Relaxed structures from a DFT study of As on Se's site in free-standing monolayer 1T-PtSe2

They can include metastable forms and reference structures, such as a clean host or a free molecule. Learned potentials proposed many of the starting structures, and made any amorphous part.

A slab (AsPt25Se49, net moment 1 μB), relaxed in HSE06:
75
Lattice="18.4601 0 0 -9.23 15.9869 0 0 0 19" pbc="T T F"
Se 1.845 1.066 8.243
Se 5.54 1.063 8.222
Se 9.23 1.064 8.222
Se 12.92 1.064 8.222
Se 16.616 1.067 8.244
Se 0 4.261 8.244
Se 3.761 4.303 8.171
Se 7.395 4.263 8.209
Se 11.066 4.263 8.209
Se 14.699 4.303 8.172
Se -1.845 7.463 8.222
Se 1.845 7.463 8.222
Se 5.543 7.47 8.209
Se 9.23 7.461 8.202
Se 12.917 7.47 8.209
Se 7.379 10.649 8.209
Se 11.081 10.649 8.209
Se -3.69 10.659 8.222
Se 0 10.66 8.22
Se 3.69 10.659 8.222
Se 9.23 13.776 8.171
Se -5.535 13.855 8.222
Se -1.844 13.855 8.221
Se 1.845 13.855 8.221
Se 5.535 13.855 8.222
Pt 7.386 -0.001 9.525
Pt 11.075 -0.001 9.525
Pt 1.878 3.216 9.522
Pt 5.554 3.202 9.514
Pt 9.23 3.197 9.519
Pt 12.906 3.202 9.514
Pt 16.582 3.216 9.523
Pt 0 6.401 9.531
Pt 3.704 6.406 9.514
Pt 7.388 6.397 9.508
Pt 11.072 6.397 9.508
Pt 14.756 6.407 9.514
Pt -5.538 9.592 9.52
Pt -1.846 9.594 9.525
Pt 1.846 9.594 9.525
Pt 5.538 9.592 9.52
Pt 9.23 9.588 9.508
Pt -3.69 12.789 9.525
Pt 0 12.79 9.525
Pt 3.69 12.789 9.525
Pt 7.38 12.774 9.514
Pt 11.08 12.774 9.514
Pt 9.23 15.95 9.523
Pt -5.533 15.984 9.531
Pt 5.533 15.984 9.531
As 0 2.131 10.622
Se 3.713 2.142 10.819
Se 7.387 2.129 10.829
Se 11.073 2.129 10.829
Se 14.746 2.142 10.82
Se -1.866 5.343 10.82
Se 1.866 5.342 10.82
Se 5.547 5.334 10.813
Se 9.23 5.332 10.814
Se 12.913 5.334 10.813
Se -3.692 8.531 10.829
Se 0 8.53 10.828
Se 3.691 8.53 10.829
Se 7.386 8.525 10.814
Se 11.074 8.525 10.814
Se -5.534 11.722 10.829
Se -1.845 11.724 10.828
Se 1.845 11.724 10.828
Se 5.534 11.722 10.829
Se 9.23 11.714 10.813
Se -7.382 14.897 10.82
Se -3.689 14.92 10.828
Se 0 14.92 10.828
Se 3.689 14.92 10.828
Se 7.382 14.898 10.82

A slab (AsPt25Se49, charge +1), relaxed in rev-vdW-DF2:
75
Lattice="18.5935 0 0 -9.2967 16.1024 0 0 0 19" pbc="T T F"
Se 3.774 4.326 8.147
Se 14.82 4.325 8.147
Se 9.297 7.515 8.135
Se 9.297 13.892 8.146
Se 1.871 1.068 8.242
Se 5.577 1.061 8.2
Se 9.297 1.059 8.192
Se 13.016 1.061 8.201
Se 16.722 1.067 8.242
Se 0.001 4.307 8.243
Se 7.442 4.287 8.156
Se 11.152 4.287 8.156
Se -1.848 7.519 8.201
Se 1.848 7.52 8.201
Se 5.574 7.522 8.156
Se 13.02 7.521 8.156
Se -3.706 10.742 8.192
Se 0 10.74 8.209
Se 3.706 10.742 8.192
Se 7.429 10.735 8.156
Se 11.164 10.735 8.156
Se -5.568 13.963 8.2
Se -1.855 13.953 8.208
Se 1.855 13.953 8.209
Se 5.568 13.962 8.201
Pt 5.598 3.226 9.501
Pt 9.297 3.219 9.494
Pt 12.996 3.226 9.501
Pt 7.442 6.443 9.469
Pt 11.152 6.443 9.469
Pt 3.733 6.455 9.501
Pt 14.861 6.455 9.501
Pt -5.577 9.662 9.494
Pt -1.86 9.665 9.529
Pt 1.86 9.665 9.53
Pt 5.577 9.662 9.494
Pt 9.297 9.657 9.469
Pt -3.716 12.88 9.529
Pt 0 12.882 9.539
Pt 3.716 12.88 9.53
Pt 7.432 12.863 9.501
Pt 11.161 12.863 9.501
Pt -1.856 16.101 9.529
Pt 1.856 16.101 9.53
Pt 1.909 3.249 9.564
Pt 16.685 3.248 9.563
Pt 0 6.457 9.551
Pt 9.296 16.046 9.563
Pt -5.564 16.094 9.55
Pt 5.564 16.094 9.551
As 0 2.147 10.534
Se 7.441 2.158 10.835
Se 11.152 2.158 10.835
Se 5.599 5.379 10.818
Se 9.297 5.377 10.801
Se 12.995 5.379 10.818
Se -3.731 8.586 10.835
Se 3.731 8.586 10.836
Se 7.445 8.583 10.801
Se 11.148 8.584 10.801
Se -5.586 11.799 10.835
Se 5.586 11.799 10.836
Se 9.297 11.785 10.818
Se 3.764 2.161 10.862
Se 14.83 2.161 10.861
Se -1.894 5.399 10.862
Se 1.894 5.4 10.862
Se 0 8.597 10.864
Se -1.864 11.806 10.861
Se 1.864 11.806 10.862
Se -7.427 14.983 10.861
Se -3.711 15.025 10.864
Se 0 15.034 10.861
Se 3.711 15.024 10.865
Se 7.427 14.983 10.861

A slab (AsPt25Se49, net moment 1 μB), relaxed in rev-vdW-DF2:
75
Lattice="18.5935 0 0 -9.2967 16.1024 0 0 0 19" pbc="T T F"
Se 3.788 4.334 8.146
Se 14.805 4.334 8.146
Se 9.297 13.875 8.147
Se 1.856 1.075 8.23
Se 5.579 1.071 8.2
Se 9.297 1.071 8.199
Se 13.015 1.071 8.201
Se 16.738 1.075 8.23
Se 0 4.29 8.229
Se 7.447 4.293 8.187
Se 11.147 4.293 8.187
Se -1.858 7.516 8.199
Se 1.858 7.516 8.199
Se 5.582 7.523 8.187
Se 9.297 7.515 8.18
Se 13.011 7.523 8.187
Se -3.717 10.736 8.198
Se 0 10.737 8.199
Se 3.717 10.736 8.199
Se 7.432 10.728 8.187
Se 11.161 10.728 8.187
Se -5.576 13.956 8.201
Se -1.858 13.955 8.199
Se 1.858 13.955 8.199
Se 5.576 13.956 8.201
Pt 7.439 -0.001 9.526
Pt 11.155 -0.001 9.526
Pt 1.883 3.234 9.539
Pt 5.591 3.224 9.515
Pt 9.297 3.22 9.52
Pt 13.002 3.224 9.516
Pt 16.71 3.234 9.539
Pt 0 6.447 9.534
Pt 7.44 6.443 9.508
Pt 11.153 6.443 9.508
Pt 3.728 6.45 9.515
Pt 14.865 6.45 9.515
Pt -5.578 9.662 9.519
Pt -1.859 9.663 9.525
Pt 1.859 9.663 9.525
Pt 5.578 9.662 9.52
Pt 9.297 9.658 9.508
Pt -3.717 12.881 9.526
Pt 0 12.882 9.527
Pt 3.717 12.881 9.526
Pt 7.434 12.869 9.516
Pt 11.159 12.869 9.516
Pt -5.573 16.099 9.535
Pt 5.573 16.099 9.535
Pt 9.297 16.076 9.539
As 0 2.147 10.682
Se 3.74 2.156 10.848
Se 14.854 2.156 10.848
Se -1.877 5.382 10.848
Se 1.878 5.382 10.848
Se 5.586 5.372 10.837
Se 9.297 5.37 10.838
Se 13.008 5.372 10.837
Se 7.44 8.587 10.838
Se 11.154 8.587 10.838
Se 9.297 11.799 10.838
Se -7.435 15.006 10.849
Se 7.435 15.006 10.849
Se 7.439 2.146 10.851
Se 11.155 2.146 10.851
Se -3.718 8.59 10.851
Se 0 8.593 10.853
Se 3.718 8.59 10.851
Se -5.576 11.808 10.851
Se -1.859 11.808 10.852
Se 1.859 11.808 10.852
Se 5.576 11.808 10.852
Se -3.714 15.026 10.854
Se 0 15.029 10.852
Se 3.714 15.026 10.854

A slab (AsPt25Se49, charge -1), relaxed in rev-vdW-DF2:
75
Lattice="18.5935 0 0 -9.2967 16.1024 0 0 0 19" pbc="T T F"
Se 3.813 4.348 8.13
Se 14.78 4.349 8.13
Se 9.297 13.847 8.13
Se 1.845 1.082 8.194
Se 5.582 1.081 8.192
Se 9.297 1.083 8.202
Se 13.012 1.081 8.192
Se 16.749 1.082 8.195
Se 0 4.277 8.194
Se 7.453 4.299 8.213
Se 11.141 4.299 8.213
Se -1.868 7.514 8.192
Se 1.868 7.514 8.192
Se 5.59 7.525 8.213
Se 9.297 7.515 8.22
Se 13.004 7.525 8.213
Se -3.727 10.73 8.202
Se 0 10.733 8.184
Se 3.727 10.73 8.202
Se 7.434 10.72 8.213
Se 11.16 10.72 8.213
Se -5.583 13.948 8.192
Se 5.583 13.948 8.192
Se -1.861 13.956 8.184
Se 1.861 13.956 8.184
Pt 0 0.004 9.496
Pt 3.715 0.002 9.506
Pt 7.436 0 9.517
Pt 11.157 0 9.517
Pt 14.879 0.002 9.507
Pt -1.856 3.219 9.495
Pt 1.856 3.219 9.495
Pt 5.584 3.222 9.523
Pt 9.297 3.22 9.542
Pt 13.009 3.222 9.523
Pt -3.723 6.445 9.523
Pt 0 6.436 9.507
Pt 3.723 6.445 9.523
Pt 7.439 6.442 9.541
Pt 11.155 6.442 9.541
Pt -5.578 9.662 9.542
Pt -1.858 9.66 9.517
Pt 1.858 9.66 9.517
Pt 5.578 9.662 9.542
Pt 9.297 9.66 9.541
Pt -7.436 12.876 9.523
Pt -3.719 12.883 9.516
Pt 0 12.882 9.509
Pt 3.719 12.883 9.517
Pt 7.436 12.876 9.523
As 0 2.147 10.796
Se 3.71 2.153 10.821
Se 14.884 2.153 10.821
Se -1.86 5.356 10.821
Se 1.86 5.356 10.821
Se 0 8.585 10.836
Se -1.855 11.811 10.838
Se 1.854 11.811 10.839
Se -7.447 15.034 10.821
Se -3.721 15.03 10.836
Se 0 15.023 10.839
Se 3.721 15.03 10.836
Se 7.447 15.034 10.821
Se 7.434 2.132 10.864
Se 11.159 2.132 10.864
Se 5.571 5.364 10.85
Se 9.297 5.364 10.87
Se 13.022 5.364 10.851
Se -3.704 8.593 10.864
Se 3.704 8.593 10.864
Se 7.434 8.59 10.87
Se 11.159 8.59 10.87
Se -5.566 11.819 10.864
Se 5.566 11.819 10.864
Se 9.297 11.816 10.851
